Relaxed point defects in MgTeMoO6 (P21212)

Each is one defect in a periodic cell, named by the atoms that it adds and removes. Nearby atoms may have rearranged, and its site needn't be the most stable one. Unless it was free, the lattice is the bulk crystal's, which may come from another functional.

I in place of one Te atom (IMg8Mo8O48Te7, charge -1), relaxed in r2SCAN+rVV10:
72
Lattice="0 5.2547 -8.8159 0 5.2547 8.8159 10.0392 5.2547 0" pbc="T T T"
Mg 0.078 5.209 -8.526
O 3.974 7.042 -7.975
O 6.152 8.815 -7.866
O 1.55 5.894 -7.313
O 8.947 9.651 -6.952
Te 5.005 7.895 -6.655
Mo 2.576 5.206 -6.075
Mo 7.596 10.555 -6.078
O 1.692 4.126 -5.055
O 3.242 6.49 -5.119
O 8.335 11.721 -5.05
O 6.844 9.435 -5.038
O 5.791 6.715 -3.803
O 4.309 9.003 -3.764
O 9.284 8.982 -3.763
O 0.738 6.717 -3.66
Mo 5.056 7.849 -2.755
Mo 0.002 2.624 -2.706
Mo 0.002 7.873 -2.644
Te 2.504 5.245 -2.155
Te 7.553 5.25 -2.156
Te 2.518 10.508 -2.192
Te 7.534 10.498 -2.201
O 6.403 8.767 -1.869
O 1.34 3.548 -1.786
O 8.714 6.945 -1.781
O 3.71 6.972 -1.819
O 1.36 8.793 -1.78
O 8.696 12.206 -1.762
O 8.726 9.565 -1.069
O 3.638 4.343 -0.938
O 1.406 6.141 -0.896
O 6.417 6.146 -0.939
O 3.617 9.647 -0.915
O 6.433 11.349 -0.918
Mg 2.543 7.868 -0.269
Mg 7.503 13.132 -0.264
Mg 2.453 2.586 -0.22
Mg 7.604 7.919 -0.21
Mg 5.021 5.25 0.286
Mg 5.021 10.501 0.291
Mg 9.974 10.528 0.28
O 6.055 8.701 0.819
O 1.112 8.648 0.901
O 8.899 12.334 0.933
O 1.054 3.529 1.031
O 3.882 6.937 0.956
O 9.004 6.964 1.029
O 8.479 9.816 1.447
O 3.787 4.338 1.797
O 6.261 6.162 1.788
O 6.113 11.456 1.842
O 1.081 6.089 1.868
O 3.944 9.561 1.852
Te 0 7.871 2.2
Te 5.037 7.86 2.156
I 0.007 2.62 2.372
Mo 2.443 5.194 2.741
Mo 7.486 10.535 2.7
O 6.8 9.266 3.658
O 8.396 11.584 3.731
O 1.715 4.028 3.776
O 3.186 6.323 3.777
O 5.739 6.744 5.045
O 4.271 9.042 5.02
O 0.761 6.755 5.077
O 9.294 9.014 5.149
Mo 5.001 7.899 6.061
O 3.658 6.983 6.956
O 6.353 8.768 6.991
O 1.343 6.176 7.779
O 8.652 9.6 7.913

I in place of one Te atom (IMg8Mo8O48Te7, charge -3), loosely relaxed in r2SCAN+rVV10:
72
Lattice="0 5.2547 -8.8159 0 5.2547 8.8159 10.0392 5.2547 0" pbc="T T T"
Mg 0.041 5.326 -8.347
O 4.012 7.015 -7.95
O 6.21 8.726 -7.913
O 1.412 6.07 -7.072
O 8.91 9.67 -6.908
Te 5.094 7.848 -6.636
Mo 7.51 10.498 -6.06
Mo 2.499 5.224 -5.995
O 6.766 9.228 -5.156
O 3.324 6.408 -5.034
O 1.629 4.179 -4.923
O 8.082 11.511 -4.819
O 9.165 8.869 -3.91
O 0.784 6.749 -3.668
O 5.878 6.747 -3.698
O 4.431 9.071 -3.716
Mo 5.124 7.906 -2.688
Mo 9.981 8.01 -2.689
Mo 0.083 7.86 -2.581
Te 7.528 10.543 -2.25
Te 2.544 5.326 -2.211
Te 7.633 5.334 -2.098
O 1.414 3.608 -1.904
O 3.72 7.061 -1.846
O 6.483 8.783 -1.75
O 8.647 12.264 -1.847
O 1.419 8.867 -1.742
O 8.734 7.048 -1.64
O 8.981 9.675 -1.404
O 3.774 4.411 -1.077
O 1.385 6.284 -1.028
O 6.433 6.158 -0.896
O 3.674 9.697 -0.928
O 6.482 11.34 -0.887
Mg 7.53 13.134 -0.312
Mg 2.576 2.72 -0.218
Mg 2.534 7.955 -0.236
Mg 7.556 7.968 -0.067
Mg 0.038 5.266 0.221
Mg 5.06 5.219 0.308
Mg 5.024 10.478 0.35
O 1.694 4.133 0.824
O 3.848 6.884 0.834
O 8.945 12.383 0.813
O 5.924 8.655 0.905
O 8.277 9.728 0.91
O 1.133 8.754 1
O 8.731 6.924 1.26
O 0.939 6.157 1.815
O 3.762 9.512 1.834
O 4.062 4.313 1.9
O 6.13 6.119 1.861
O 6.162 11.309 1.877
Te 4.854 7.766 2.196
Te 10.017 13.073 2.188
Mo 2.389 5.032 2.436
Mo 7.524 10.191 2.497
I 9.715 8.029 2.613
O 3.009 6.404 3.37
O 8.489 11.228 3.474
O 6.729 9.047 3.551
O 1.755 4.016 3.664
O 4.248 9.103 4.971
O 5.586 6.753 5.087
O 9.416 9.051 5.243
O 0.655 6.715 5.261
Mo 4.974 8.006 6.065
Te 2.509 5.34 6.689
O 6.42 8.812 6.917
O 3.654 7.096 6.998
O 1.431 6.21 7.966
O 8.682 9.668 7.985

I in place of one Te atom (IMg8Mo8O48Te7, charge -2, atomic moments summing to 0.8 μB), loosely relaxed in r2SCAN+rVV10:
72
Lattice="0 5.2547 -8.8159 0 5.2547 8.8159 10.0392 5.2547 0" pbc="T T T"
Mg 0.056 5.274 -8.49
O 4.03 7.041 -8.008
O 6.214 8.787 -7.839
O 1.597 5.962 -7.366
O 8.92 9.701 -6.931
Te 5.029 7.876 -6.646
Mo 2.554 5.217 -6.109
Mo 7.508 10.447 -6.028
O 1.624 4.186 -5.077
O 3.269 6.467 -5.143
O 6.784 9.245 -5.037
O 8.154 11.569 -4.918
O 5.808 6.703 -3.77
O 4.341 9.015 -3.752
O 9.25 8.971 -3.78
O 0.735 6.728 -3.641
Mo 5.08 7.86 -2.74
Mo 10.033 7.907 -2.701
Mo 0.015 7.871 -2.602
Te 2.513 5.282 -2.178
Te 7.531 10.499 -2.205
Te 7.567 5.268 -2.141
O 1.355 3.584 -1.829
O 3.704 7.012 -1.841
O 8.709 6.96 -1.771
O 1.379 8.829 -1.779
O 6.42 8.767 -1.824
O 8.682 12.205 -1.763
O 8.786 9.574 -1.132
O 3.684 4.376 -0.997
O 6.415 6.137 -0.93
O 1.403 6.204 -0.941
O 3.617 9.686 -0.925
O 6.455 11.327 -0.888
Mg 2.536 7.913 -0.261
Mg 7.511 13.124 -0.267
Mg 2.474 2.639 -0.189
Mg 7.676 8.01 -0.135
Mg 5.046 5.227 0.291
Mg 0.007 5.26 0.289
Mg 5.026 10.485 0.306
O 3.902 6.927 0.868
O 1.104 8.698 0.924
O 6.046 8.683 0.859
O 8.901 12.348 0.917
O 1.394 3.856 1.001
O 9.074 7.027 0.997
O 8.456 9.76 1.327
O 3.922 4.315 1.814
O 6.225 6.125 1.818
O 3.892 9.518 1.828
O 1.015 6.165 1.866
O 6.125 11.388 1.861
Te 4.992 7.804 2.153
Te 10.033 13.118 2.205
I 9.997 7.84 2.52
Mo 2.373 5.062 2.581
Mo 7.497 10.425 2.648
O 3.107 6.296 3.547
O 6.808 9.171 3.629
O 8.419 11.465 3.674
O 1.715 3.994 3.759
O 4.253 9.067 4.988
O 5.643 6.723 5.065
O 0.748 6.775 5.087
O 9.299 9.009 5.196
Mo 4.969 7.936 6.056
Te 2.511 5.289 6.612
O 3.628 7.034 6.958
O 6.359 8.756 6.975
O 1.328 6.208 7.76
O 8.658 9.61 7.93

I in place of one Te atom (IMg16Mo16O96Te15, charge +1), relaxed in r2SCAN+rVV10:
144
Lattice="-10.0392 0 8.8159 -10.0392 0 -8.8159 0 -10.5094 8.8159" pbc="T T T"
Mg -10.012 -0.046 -8.583
Mo -12.546 -0.001 -6.095
O -8.264 -1.131 -5.058
O -13.277 -1.109 -5.03
O -9.291 -3.762 -3.778
O -10.775 -1.483 -3.782
O -5.767 -1.491 -3.782
Mo -10.038 -2.624 -2.749
Te -7.522 -5.256 -2.182
Te -12.56 -5.238 -2.18
Te -17.559 -0.015 -2.182
Te -12.541 -0.002 -2.178
Te -7.532 -0.001 -2.179
O -11.369 -3.538 -1.818
O -6.354 -3.544 -1.831
O -13.72 -1.715 -1.826
O -8.702 -1.72 -1.828
O -11.457 -6.14 -0.923
O -8.644 -4.362 -0.946
O -13.675 -4.349 -0.937
O -16.444 -0.903 -0.939
O -11.426 -0.899 -0.936
O -6.41 -0.899 -0.944
Mg -12.55 -2.623 -0.285
Mg -7.524 -2.628 -0.293
Mg -10.067 -5.206 0.232
Mg -15.064 -5.253 0.273
Mg -5.02 -5.25 0.271
Mg -15.053 -0.001 0.272
Mg -5.019 -0.004 0.269
O -11.131 -8.721 0.913
O -13.922 -6.972 0.936
O -8.943 -7.041 0.921
O -16.175 -3.523 0.933
O -11.174 -3.543 0.947
O -6.145 -3.526 0.937
O -18.942 -1.71 0.947
O -13.943 -1.731 0.935
O -8.924 -1.739 0.922
O -3.894 -1.727 0.939
O -8.94 -9.553 1.846
O -16.228 -6.167 1.817
O -11.142 -6.213 1.847
O -6.215 -6.167 1.799
O -13.879 -4.352 1.83
O -8.861 -4.364 1.789
O -3.85 -4.345 1.814
O -16.239 -0.902 1.829
O -11.207 -0.919 1.82
O -6.19 -0.908 1.814
O -1.181 -0.892 1.786
I -10.04 -7.883 2.131
Te -15.06 -2.628 2.172
Te -10.038 -2.62 2.166
Te -5.021 -2.627 2.169
Mo -7.537 -10.505 2.727
Mo -17.571 -5.256 2.733
Mo -12.543 -5.259 2.728
Mo -7.534 -5.255 2.723
Mo -2.513 -5.254 2.732
Mo -12.548 0.001 2.733
O -11.745 -9.324 3.672
O -8.33 -6.439 3.68
O -6.791 -9.382 3.759
O -13.291 -6.379 3.762
O -3.262 -6.394 3.758
O -16.824 -4.117 3.759
O -11.814 -4.124 3.758
O -6.802 -4.143 3.784
O -1.763 -4.112 3.755
O -13.295 -1.138 3.76
O -8.276 -1.141 3.756
O -14.277 -9.011 5.013
O -9.289 -9.018 5.015
O -4.287 -9.018 5.029
O -10.789 -6.752 5.009
O -5.799 -6.753 5.014
O -15.792 -6.747 5.029
O -0.747 -6.741 5.049
O -14.312 -3.763 5.035
O -9.303 -3.773 5.035
O -4.273 -3.766 5.046
O -10.787 -1.494 5.037
O -5.766 -1.487 5.045
Mo -15.039 -7.889 6.049
Mo -10.039 -7.882 6.048
Mo -5.038 -7.876 6.05
Mo -15.059 -2.626 6.066
Mo -10.041 -2.631 6.067
Mo -5.019 -2.626 6.075
Te -2.514 -10.508 6.631
Te -12.551 -5.251 6.637
Te -7.533 -5.252 6.637
O -16.375 -8.808 6.966
O -11.366 -8.789 6.977
O -6.36 -8.79 6.98
O -1.33 -8.789 7.006
O -18.749 -6.973 7.008
O -13.72 -6.973 6.98
O -8.712 -6.973 6.975
O -3.704 -6.955 6.966
O -11.378 -3.534 6.987
O -6.357 -3.538 6.99
O -13.724 -1.71 6.984
O -8.71 -1.716 6.997
O -18.661 -9.621 7.892
O -13.662 -9.612 7.873
O -8.651 -9.613 7.871
O -3.629 -9.608 7.871
O -16.448 -6.156 7.873
O -6.415 -6.152 7.874
O -11.428 -6.149 7.868
O -13.67 -4.354 7.874
O -8.65 -4.356 7.878
O -11.433 -0.892 7.869
Mg -17.523 -7.907 8.477
Mg -12.544 -7.88 8.521
Mg -7.535 -7.882 8.521
Mg -2.555 -7.855 8.476
Mg -12.554 -2.624 8.523
Mg -7.528 -2.63 8.529
Mg -10.038 -10.507 9.092
Mg -10.04 -5.256 9.089
O -11.16 -8.782 9.742
O -6.129 -8.775 9.731
O -13.948 -6.987 9.733
O -8.918 -6.981 9.743
O -11.153 -3.514 9.736
O -16.194 -8.79 9.75
O -13.89 -9.597 10.632
O -8.862 -9.6 10.629
O -3.824 -9.596 10.612
O -11.217 -6.162 10.627
O -8.872 -4.335 10.634
Te -15.055 -7.884 10.974
Te -10.04 -7.882 10.976
Te -5.023 -7.879 10.974
Te -10.039 -2.633 10.98
Mo -7.526 -10.508 11.548
O -11.805 -9.373 12.579
O -6.777 -9.368 12.574
O -8.275 -6.391 12.58
O -9.293 -9.021 13.864
Mo -10.039 -7.881 14.89

I in place of one Te atom (IMg16Mo16O96Te15, atomic moments summing to 0.8 μB), loosely relaxed in r2SCAN+rVV10:
144
Lattice="-10.0392 0 8.8159 -10.0392 0 -8.8159 0 -10.5094 8.8159" pbc="T T T"
Mg -9.982 -0.066 -8.551
O -11.211 -0.914 -7.011
Mo -7.506 -0.068 -6.063
O -8.279 -1.209 -5.043
O -13.269 -1.105 -5.031
O -9.298 -3.779 -3.767
O -10.786 -1.494 -3.772
O -5.763 -1.489 -3.766
Mo -10.036 -2.63 -2.743
Te -7.532 -5.258 -2.159
Te -12.558 -5.25 -2.195
Te -17.564 -0.007 -2.197
Te -7.529 -0.001 -2.172
Te -2.504 0.001 -2.158
O -8.714 -6.971 -1.781
O -11.377 -3.538 -1.83
O -6.359 -3.541 -1.817
O -13.719 -1.712 -1.837
O -8.702 -1.719 -1.82
O -11.428 -6.149 -0.968
O -13.674 -4.356 -0.952
O -16.445 -0.901 -0.956
O -8.653 -4.354 -0.93
O -11.426 -0.889 -0.935
O -6.405 -0.897 -0.936
Mg -12.555 -2.615 -0.3
Mg -7.53 -2.62 -0.279
Mg -15.065 -5.252 0.274
Mg -5.027 -5.257 0.289
Mg -10.095 -5.19 0.263
Mg -15.053 -0.005 0.272
Mg -5.012 -0.001 0.288
O -13.965 -6.996 0.898
O -16.19 -3.528 0.925
O -6.145 -3.521 0.942
O -11.134 -3.434 0.893
O -18.982 -1.822 0.895
O -13.928 -1.73 0.926
O -8.894 -1.699 0.947
O -3.894 -1.737 0.944
O -11.096 -8.763 0.989
O -8.978 -7.001 0.99
O -8.75 -9.778 1.715
O -11.328 -5.988 1.715
O -16.232 -6.176 1.825
O -6.235 -6.172 1.814
O -3.864 -4.352 1.832
O -13.917 -4.332 1.797
O -8.868 -4.343 1.804
O -16.202 -0.926 1.794
O -11.192 -0.88 1.843
O -6.177 -0.906 1.83
Te -15.06 -2.629 2.156
Te -10.034 -2.592 2.17
Te -5.021 -2.629 2.176
I -10.038 -7.882 2.257
Mo -12.517 -10.502 2.736
Mo -17.572 -5.275 2.749
Mo -7.563 -5.265 2.735
Mo -2.52 -5.266 2.736
Mo -12.572 -5.189 2.753
O -6.808 -9.357 3.74
O -11.723 -9.337 3.721
O -13.27 -6.409 3.741
O -8.358 -6.429 3.721
O -3.261 -6.401 3.772
O -6.81 -4.153 3.784
O -16.827 -4.133 3.772
O -1.774 -4.129 3.767
O -11.799 -4.048 3.773
O -13.293 -1.124 3.773
O -8.266 -1.128 3.768
O -14.289 -9.018 5.033
O -4.285 -9.025 5.045
O -5.788 -6.751 5.035
O -15.793 -6.744 5.043
O -9.292 -3.766 5.044
O -4.277 -3.765 5.039
O -10.781 -1.481 5.049
O -5.764 -1.492 5.037
O -9.3 -9.024 5.065
O -10.782 -6.739 5.065
O -0.746 -6.749 5.063
O -14.318 -3.766 5.051
Mo -15.049 -7.889 6.065
Mo -10.041 -7.881 6.096
Mo -5.03 -7.88 6.067
Mo -15.06 -2.627 6.082
Mo -10.043 -2.63 6.072
Mo -5.02 -2.628 6.071
Te -12.542 -10.504 6.643
Te -12.556 -5.256 6.644
Te -7.533 -5.264 6.643
O -16.394 -8.798 6.971
O -11.377 -8.787 7.01
O -6.352 -8.794 7
O -1.326 -8.794 7.035
O -13.729 -6.974 7
O -8.703 -6.978 7.01
O -3.686 -6.97 6.974
O -11.378 -3.54 6.995
O -6.359 -3.545 6.979
O -13.721 -1.715 6.999
O -8.704 -1.719 6.986
O -18.69 -9.617 7.848
O -13.67 -9.612 7.875
O -8.646 -9.612 7.883
O -3.615 -9.612 7.899
O -16.462 -6.155 7.899
O -11.435 -6.154 7.88
O -6.408 -6.156 7.876
O -13.676 -4.36 7.883
O -8.651 -4.369 7.88
O -11.425 -0.903 7.888
Mg -17.568 -7.914 8.53
Mg -12.558 -7.879 8.545
Mg -7.521 -7.888 8.546
Mg -2.509 -7.853 8.531
Mg -12.549 -2.638 8.537
Mg -7.524 -2.642 8.516
Mg -10.035 -10.499 9.099
Mg -10.044 -5.268 9.097
O -16.152 -8.77 9.712
O -11.16 -8.776 9.757
O -6.135 -8.794 9.764
O -13.942 -6.973 9.764
O -8.919 -6.991 9.758
O -11.184 -3.557 9.761
O -13.886 -9.592 10.639
O -8.861 -9.591 10.643
O -3.804 -9.596 10.629
O -11.218 -6.176 10.641
O -8.887 -4.378 10.658
Te -15.071 -7.89 10.984
Te -10.04 -7.884 10.997
Te -5.007 -7.876 10.984
Te -10.043 -2.665 10.986
Mo -12.548 -10.493 11.565
Mo -7.52 -10.501 11.552
O -11.813 -9.35 12.598
O -6.779 -9.365 12.588
O -8.268 -6.417 12.598
O -9.296 -9.016 13.879
Mo -10.04 -7.882 14.914

I in place of one Te atom (IMg8Mo8O48Te7, charge +1), loosely relaxed in HSE06:
72
Lattice="0 5.2547 -8.8159 0 5.2547 8.8159 10.0392 5.2547 0" pbc="T T T"
Mg 0.022 5.204 -8.569
O 3.894 6.975 -7.864
O 6.134 8.782 -7.861
O 1.104 6.221 -6.957
O 8.848 9.582 -7.007
Te 5.013 7.883 -6.647
Mo 2.504 5.254 -6.099
Mo 7.53 10.502 -6.095
O 8.337 11.667 -5.165
O 1.771 4.143 -5.079
O 3.25 6.356 -5.078
O 6.797 9.432 -5.027
O 0.754 6.764 -3.756
O 4.235 8.983 -3.753
O 5.762 6.778 -3.748
O 9.297 9.001 -3.73
Mo -0.001 2.626 -2.713
Mo 0 7.878 -2.739
Mo 5.004 7.885 -2.731
Te 2.515 5.247 -2.158
Te 7.522 5.26 -2.158
Te 2.514 10.494 -2.16
Te 7.523 10.522 -2.158
O 1.326 3.542 -1.801
O 3.691 6.946 -1.826
O 8.71 6.965 -1.804
O 1.317 8.801 -1.824
O 6.331 8.824 -1.84
O 8.722 12.215 -1.82
O 3.622 4.347 -0.927
O 1.403 6.144 -0.931
O 6.414 6.161 -0.93
O 3.624 9.597 -0.931
O 8.617 9.624 -0.91
O 6.413 11.42 -0.931
Mg 2.556 2.599 -0.331
Mg 2.514 7.873 -0.287
Mg 7.482 7.909 -0.331
Mg 7.524 13.144 -0.286
Mg 10.015 10.558 0.245
Mg 5.018 5.254 0.277
Mg 5.018 10.509 0.277
O 1.089 3.467 0.931
O 3.908 6.984 0.949
O 8.955 7.041 0.922
O 1.121 8.789 0.949
O 8.916 12.225 0.949
O 6.148 8.79 0.955
O 3.822 4.329 1.822
O 1.186 6.174 1.811
O 6.215 6.178 1.819
O 3.838 9.588 1.843
O 6.199 11.429 1.845
O 8.932 9.535 1.86
I 10.038 7.879 2.119
Te 5.026 7.878 2.168
Te 10.038 13.133 2.163
Mo 2.505 5.254 2.724
Mo 7.531 10.502 2.717
O 1.705 4.093 3.664
O 6.785 9.403 3.742
O 8.269 11.612 3.735
O 3.24 6.332 3.783
O 0.741 6.762 5.085
O 5.805 6.78 5.064
O 4.275 8.983 5.068
O 9.286 8.983 5.051
Mo 5.034 7.877 6.085
O 3.707 6.938 6.976
O 6.345 8.817 6.993
O 1.419 6.138 7.904
O 8.633 9.619 7.886

I in place of one Te atom (IMg8Mo8O48Te7, atomic moments summing to 0.8 μB), relaxed in HSE06:
72
Lattice="0 5.2547 -8.8159 0 5.2547 8.8159 10.0392 5.2547 0" pbc="T T T"
Mg 0.064 5.198 -8.55
O 3.927 7.008 -7.94
O 6.134 8.802 -7.867
O 1.299 6.004 -7.089
O 8.88 9.604 -6.988
Te 4.999 7.881 -6.673
Mo 2.534 5.177 -6.083
Mo 7.562 10.526 -6.094
O 1.761 4.07 -5.059
O 3.24 6.37 -5.107
O 8.357 11.679 -5.133
O 6.813 9.453 -5.041
O 5.753 6.765 -3.755
O 4.247 8.984 -3.764
O 0.748 6.764 -3.72
O 9.295 8.997 -3.729
Mo 0 2.628 -2.71
Mo 0.001 7.881 -2.703
Mo 5.009 7.883 -2.74
Te 2.506 5.248 -2.157
Te 7.536 5.26 -2.155
Te 2.518 10.503 -2.181
Te 7.524 10.515 -2.18
O 6.354 8.809 -1.87
O 1.324 3.546 -1.796
O 3.691 6.95 -1.831
O 8.719 6.961 -1.795
O 1.332 8.803 -1.815
O 8.71 12.213 -1.813
O 3.637 9.609 -0.958
O 8.64 9.61 -0.965
O 6.408 11.407 -0.953
O 3.618 4.35 -0.932
O 1.396 6.143 -0.927
O 6.427 6.157 -0.928
Mg 2.506 2.606 -0.294
Mg 2.529 7.866 -0.284
Mg 7.535 7.904 -0.296
Mg 7.514 13.152 -0.284
Mg 5.021 5.254 0.282
Mg 5.022 10.508 0.269
Mg 9.978 10.564 0.264
O 3.913 6.963 0.944
O 1.128 8.72 0.92
O 6.119 8.757 0.88
O 8.92 12.299 0.915
O 1.05 3.505 0.981
O 8.997 7.007 0.979
O 8.743 9.757 1.726
O 3.795 4.328 1.806
O 1.162 6.158 1.827
O 6.247 6.18 1.807
O 3.885 9.558 1.812
O 6.156 11.459 1.815
Te 5.044 7.881 2.143
I 0.003 2.627 2.233
Te 0.002 7.881 2.165
Mo 2.476 5.229 2.721
Mo 7.506 10.578 2.733
O 1.681 4.076 3.683
O 6.802 9.387 3.712
O 3.224 6.304 3.773
O 8.28 11.686 3.757
O 0.744 6.764 5.089
O 5.791 6.779 5.057
O 4.288 9 5.06
O 9.291 8.998 5.096
Mo 5.03 7.883 6.078
O 3.686 6.956 6.947
O 6.35 8.812 6.987
O 1.404 6.149 7.855
O 8.647 9.617 7.889

I in place of one Te atom (IMg8Mo8O48Te7, charge -1), loosely relaxed in HSE06:
72
Lattice="0 5.2547 -8.8159 0 5.2547 8.8159 10.0392 5.2547 0" pbc="T T T"
Mg 0.077 5.207 -8.523
O 3.973 7.041 -7.973
O 6.145 8.811 -7.865
O 1.559 5.889 -7.31
O 8.941 9.638 -6.948
Te 5.001 7.893 -6.665
Mo 2.581 5.199 -6.089
Mo 7.597 10.555 -6.095
O 1.693 4.141 -5.085
O 3.247 6.463 -5.145
O 6.842 9.454 -5.071
O 8.334 11.698 -5.079
O 5.792 6.738 -3.768
O 4.309 8.981 -3.73
O 9.283 8.96 -3.733
O 0.739 6.743 -3.64
Mo 0.001 2.625 -2.689
Mo 5.057 7.849 -2.732
Mo 0.002 7.873 -2.631
Te 2.516 10.51 -2.182
Te 7.536 10.494 -2.191
Te 2.502 5.242 -2.147
Te 7.555 5.252 -2.146
O 6.398 8.779 -1.871
O 1.335 3.559 -1.79
O 8.718 6.935 -1.785
O 3.714 6.96 -1.825
O 1.356 8.803 -1.789
O 8.7 12.196 -1.773
O 8.724 9.564 -1.068
O 3.632 4.346 -0.939
O 1.41 6.14 -0.9
O 6.421 6.144 -0.941
O 3.611 9.648 -0.916
O 6.439 11.346 -0.92
Mg 2.543 7.868 -0.273
Mg 7.502 13.133 -0.269
Mg 2.453 2.585 -0.222
Mg 7.605 7.92 -0.212
Mg 5.022 5.25 0.287
Mg 5.021 10.502 0.294
Mg 9.975 10.531 0.283
O 6.058 8.703 0.825
O 1.11 8.644 0.901
O 8.903 12.336 0.929
O 1.047 3.526 1.034
O 3.89 6.94 0.956
O 9.012 6.968 1.034
O 8.47 9.822 1.454
O 3.782 4.331 1.801
O 6.267 6.168 1.792
O 6.112 11.472 1.848
O 1.089 6.102 1.871
O 3.944 9.542 1.857
Te 5.043 7.858 2.148
Te 10.037 13.123 2.19
I 0.006 2.622 2.355
Mo 2.443 5.195 2.723
Mo 7.48 10.543 2.69
O 6.794 9.292 3.635
O 1.715 4.052 3.745
O 3.191 6.303 3.745
O 8.393 11.571 3.703
O 0.761 6.779 5.106
O 5.739 6.767 5.079
O 4.269 9.019 5.053
O 9.295 8.99 5.17
Mo 4.999 7.899 6.083
O 3.662 6.97 6.952
O 6.347 8.781 6.985
O 1.344 6.176 7.779
O 8.647 9.602 7.911

I in place of one Te atom (IMg8Mo8O48Te7, charge -2, atomic moments summing to 0.8 μB), loosely relaxed in HSE06:
72
Lattice="0 5.2547 -8.8159 0 5.2547 8.8159 10.0392 5.2547 0" pbc="T T T"
Mg 0.055 5.273 -8.482
O 4.029 7.042 -8.005
O 6.206 8.783 -7.845
O 1.605 5.954 -7.357
O 8.91 9.686 -6.927
Te 5.027 7.88 -6.657
Mo 2.562 5.207 -6.12
Mo 7.502 10.439 -6.049
O 3.275 6.441 -5.168
O 1.628 4.197 -5.105
O 6.777 9.26 -5.072
O 8.146 11.54 -4.948
O 9.251 8.948 -3.752
O 5.81 6.727 -3.734
O 4.344 8.993 -3.715
O 0.735 6.754 -3.623
Mo 5.081 7.859 -2.714
Mo 10.032 7.907 -2.686
Mo 0.015 7.873 -2.591
Te 2.51 5.279 -2.172
Te 7.539 10.496 -2.195
Te 7.569 5.271 -2.128
O 1.349 3.595 -1.836
O 3.707 7 -1.846
O 8.714 6.951 -1.774
O 1.372 8.839 -1.787
O 6.419 8.78 -1.827
O 8.687 12.198 -1.776
O 8.785 9.572 -1.129
O 3.678 4.38 -1
O 6.419 6.134 -0.93
O 1.407 6.204 -0.947
O 3.612 9.689 -0.925
O 6.463 11.324 -0.894
Mg 2.536 7.913 -0.266
Mg 7.511 13.125 -0.274
Mg 2.473 2.643 -0.189
Mg 7.678 8.01 -0.132
Mg 5.043 5.227 0.292
Mg 0.01 5.259 0.294
Mg 5.027 10.488 0.308
O 3.905 6.93 0.869
O 1.099 8.692 0.923
O 6.046 8.685 0.862
O 8.902 12.351 0.913
O 1.404 3.87 0.998
O 9.075 7.028 1.008
O 8.444 9.767 1.333
O 3.913 4.305 1.819
O 6.226 6.13 1.823
O 3.894 9.503 1.833
O 1.018 6.17 1.875
O 6.123 11.404 1.865
Te 4.994 7.804 2.142
Te 10.035 13.11 2.194
I 10.007 7.85 2.49
Mo 2.368 5.054 2.571
Mo 7.487 10.44 2.636
O 3.108 6.272 3.512
O 6.804 9.196 3.599
O 8.418 11.452 3.646
O 1.727 4.015 3.744
O 4.254 9.045 5.02
O 5.647 6.748 5.098
O 0.748 6.797 5.115
O 9.303 8.987 5.213
Mo 4.966 7.937 6.078
Te 2.505 5.293 6.631
O 3.63 7.023 6.955
O 6.353 8.769 6.968
O 1.327 6.212 7.765
O 8.657 9.611 7.926

I in place of one Te atom (IMg8Mo8O48Te7, charge -3), relaxed in HSE06:
72
Lattice="0 5.2547 -8.8159 0 5.2547 8.8159 10.0392 5.2547 0" pbc="T T T"
Mg 0.036 5.317 -8.341
O 4.011 7.012 -7.947
O 6.2 8.722 -7.916
O 1.431 6.042 -7.077
O 8.893 9.655 -6.909
Te 5.086 7.853 -6.646
Mo 7.502 10.485 -6.079
Mo 2.507 5.208 -6.01
O 6.754 9.237 -5.188
O 3.327 6.38 -5.065
O 1.637 4.184 -4.951
O 8.072 11.472 -4.846
O 9.166 8.848 -3.877
O 5.88 6.78 -3.668
O 4.433 9.057 -3.68
O 0.782 6.789 -3.647
Mo 5.127 7.913 -2.663
Mo 9.978 8.012 -2.669
Mo 0.081 7.878 -2.575
Te 2.541 5.328 -2.207
Te 7.544 10.545 -2.238
Te 7.626 5.339 -2.083
O 1.403 3.63 -1.904
O 3.729 7.053 -1.853
O 8.656 12.266 -1.862
O 6.485 8.801 -1.753
O 1.414 8.881 -1.747
O 8.733 7.04 -1.644
O 8.983 9.678 -1.389
O 3.763 4.42 -1.082
O 1.394 6.286 -1.033
O 6.431 6.158 -0.895
O 3.671 9.7 -0.929
O 6.494 11.342 -0.895
Mg 7.531 13.137 -0.315
Mg 2.574 2.724 -0.214
Mg 2.533 7.954 -0.242
Mg 7.556 7.962 -0.057
Mg 0.045 5.262 0.232
Mg 5.055 5.215 0.311
Mg 5.027 10.481 0.349
O 1.711 4.15 0.829
O 3.858 6.891 0.826
O 8.938 12.377 0.814
O 5.922 8.657 0.903
O 8.266 9.724 0.926
O 1.124 8.735 0.992
O 8.738 6.916 1.26
O 0.937 6.153 1.832
O 3.765 9.488 1.839
O 4.051 4.294 1.898
O 6.135 6.125 1.86
O 6.162 11.325 1.875
Te 4.859 7.761 2.177
Te 10.017 13.061 2.174
Mo 2.388 5.021 2.436
Mo 7.504 10.21 2.48
I 9.714 8.012 2.589
O 3.022 6.377 3.335
O 8.481 11.214 3.446
O 6.723 9.077 3.514
O 1.768 4.025 3.654
O 4.252 9.083 5.004
O 5.602 6.784 5.12
O 0.662 6.747 5.288
O 9.42 9.051 5.26
Mo 4.974 8.008 6.088
Te 2.506 5.344 6.71
O 6.41 8.83 6.916
O 3.659 7.085 6.996
O 1.424 6.22 7.965
O 8.68 9.669 7.975
